Relaxed point defects in Ac2S2Te (P-3m1)

Each is one defect in a periodic cell, named by the atoms that it adds and removes. Nearby atoms may have rearranged, and its site needn't be the most stable one. Unless it was free, the lattice is the bulk crystal's, which may come from another functional.

P in place of one S atom (Ac20PS19Te10, charge +3), relaxed in r2SCAN+rVV10:
50
Lattice="7.3243 -4.2287 8.0134 9.7658 0 -8.0134 4.8829 8.4574 8.0134" pbc="T T T"
S 12.155 -1.644 -3.048
Ac 12.659 1.076 -2.329
Ac 14.638 -2.944 -2.191
Ac 7.172 1.505 -1.939
P 10.31 2.523 -1.344
Te 9.955 0.296 -0.152
Te 12.056 3.956 -0.15
Te 14.596 8.373 -0.071
Te 14.735 -0.078 -0.049
Te 4.79 0.033 -0.016
Ac 17.195 -1.472 1.78
Ac 7.194 -1.436 2.104
Ac 14.727 2.67 2.135
Ac 4.87 2.853 2.056
Ac 12.353 -1.351 2.176
Ac 9.684 2.948 2.196
Ac 12.181 7.277 2.243
S 9.785 -2.626 2.761
S 7.323 1.391 2.805
S 14.447 5.54 2.772
S 2.397 1.362 2.858
S 12.16 1.474 2.861
S 9.785 5.771 2.899
S 14.887 -2.591 3.149
S 17.074 1.117 3.083
S 7.245 -1.434 5.047
S 5.01 2.851 4.998
S 12.181 -1.358 5.105
S 19.483 2.705 5.108
S 14.654 2.822 5.071
S 9.746 2.906 5.104
S 7.301 7.106 5.05
S 12.197 7.189 5.189
Ac 9.721 -2.776 5.79
Ac 7.388 1.396 5.807
Ac 4.918 5.638 5.795
Ac 14.559 5.602 5.804
Ac 12.167 1.488 5.869
Ac 9.74 5.707 5.897
Ac 17.008 1.511 6.016
Te 9.791 0.022 7.922
Te 14.542 0.138 8.03
Te 7.269 4.141 7.988
Te 12.172 4.272 7.983
Te 17.108 4.31 8.021
Ac 7.227 6.938 10.028
Ac 9.695 2.737 10.13
Ac 14.62 2.934 10.097
S 12.194 1.452 10.868
S 9.7 5.564 10.856

P in place of one S atom (Ac20PS19Te10, atomic moments summing to 0.5 μB), loosely relaxed in r2SCAN+rVV10:
50
Lattice="7.3243 -4.2287 8.0134 9.7658 0 -8.0134 4.8829 8.4574 8.0134" pbc="T T T"
S 12.215 -1.445 -2.923
P 9.767 2.812 -2.831
Ac 14.661 -2.82 -2.123
Ac 7.263 1.374 -2.099
Ac 12.27 1.366 -2.122
Te 4.859 -0.014 0.011
Te 9.774 0.007 -0.002
Te 14.684 -0.019 0.007
Te 7.335 4.227 -0.01
Te 12.181 4.216 -0.022
Ac 7.332 -1.412 2.11
Ac 12.215 -1.409 2.124
Ac 17.114 -1.401 2.11
Ac 4.892 2.819 2.112
Ac 9.767 2.819 2.105
Ac 14.648 2.82 2.106
Ac 12.207 7.057 2.114
S 9.767 -2.821 2.908
S 14.677 -2.799 2.933
S 2.444 1.408 2.912
S 7.329 1.407 2.898
S 12.208 1.414 2.9
S 17.086 1.413 2.91
S 9.765 5.64 2.9
S 14.639 5.641 2.896
S 7.331 -1.412 5.094
S 12.184 -1.407 5.102
S 4.913 2.818 5.092
S 9.771 2.81 5.09
S 14.631 2.837 5.088
S 19.553 2.829 5.093
S 7.323 7.04 5.099
S 12.195 7.024 5.092
Ac 9.754 -2.826 5.893
Ac 7.337 1.403 5.888
Ac 12.208 1.41 5.887
Ac 17.086 1.48 5.889
Ac 4.881 5.631 5.888
Ac 9.757 5.625 5.887
Ac 14.64 5.648 5.887
Te 7.326 -4.223 8.013
Te 9.768 -0.002 8.01
Te 7.326 4.221 8.008
Te 12.206 4.229 8.007
Te 17.098 4.254 8.021
Ac 9.772 2.822 10.127
Ac 14.652 2.819 10.126
Ac 7.324 7.04 10.128
S 12.208 1.412 10.916
S 9.771 5.642 10.916

P in place of one S atom (Ac20PS19Te10, charge +2, atomic moments summing to 0.5 μB), loosely relaxed in r2SCAN+rVV10:
50
Lattice="7.3243 -4.2287 8.0134 9.7658 0 -8.0134 4.8829 8.4574 8.0134" pbc="T T T"
S 12.185 -1.56 -3.02
Ac 14.647 -2.896 -2.215
Ac 12.495 1.191 -2.245
Ac 7.226 1.454 -1.982
P 10.287 2.601 -0.911
Te 9.827 0 -0.104
Te 14.687 -0.043 -0.073
Te 12.263 4.227 -0.068
Te 4.815 0.026 -0.03
Ac 17.147 -1.447 1.729
Ac 7.265 -1.427 2.079
Ac 14.713 2.724 2.135
Ac 4.837 2.84 2.062
Ac 9.694 2.916 2.112
Ac 12.312 -1.381 2.151
Ac 12.195 7.19 2.182
S 9.794 -2.715 2.805
S 7.3 1.408 2.801
S 12.176 1.453 2.825
S 14.541 5.586 2.818
S 2.322 1.425 2.896
S 9.767 5.732 2.874
S 14.878 -2.641 3.089
S 17.076 1.129 3.057
S 7.289 -1.425 5.043
S 4.951 2.833 5.008
S 7.308 7.078 5.043
S 12.21 -1.388 5.089
S 14.675 2.816 5.078
S 19.48 2.751 5.073
S 9.744 2.876 5.082
S 12.179 7.142 5.133
Ac 9.748 -2.801 5.795
Ac 7.359 1.41 5.792
Ac 12.173 1.469 5.832
Ac 4.901 5.639 5.797
Ac 14.586 5.621 5.82
Ac 9.739 5.672 5.873
Ac 17.047 1.479 6.004
Te 9.781 0.023 7.908
Te 14.477 0.125 7.991
Te 7.278 4.167 7.993
Te 12.168 4.256 7.971
Te 17.121 4.285 8.005
Ac 9.698 2.758 10.11
Ac 14.613 2.886 10.085
Ac 7.266 6.997 10.057
S 9.729 5.594 10.839
S 12.176 1.436 10.863
Te 12.176 4.164 15.941
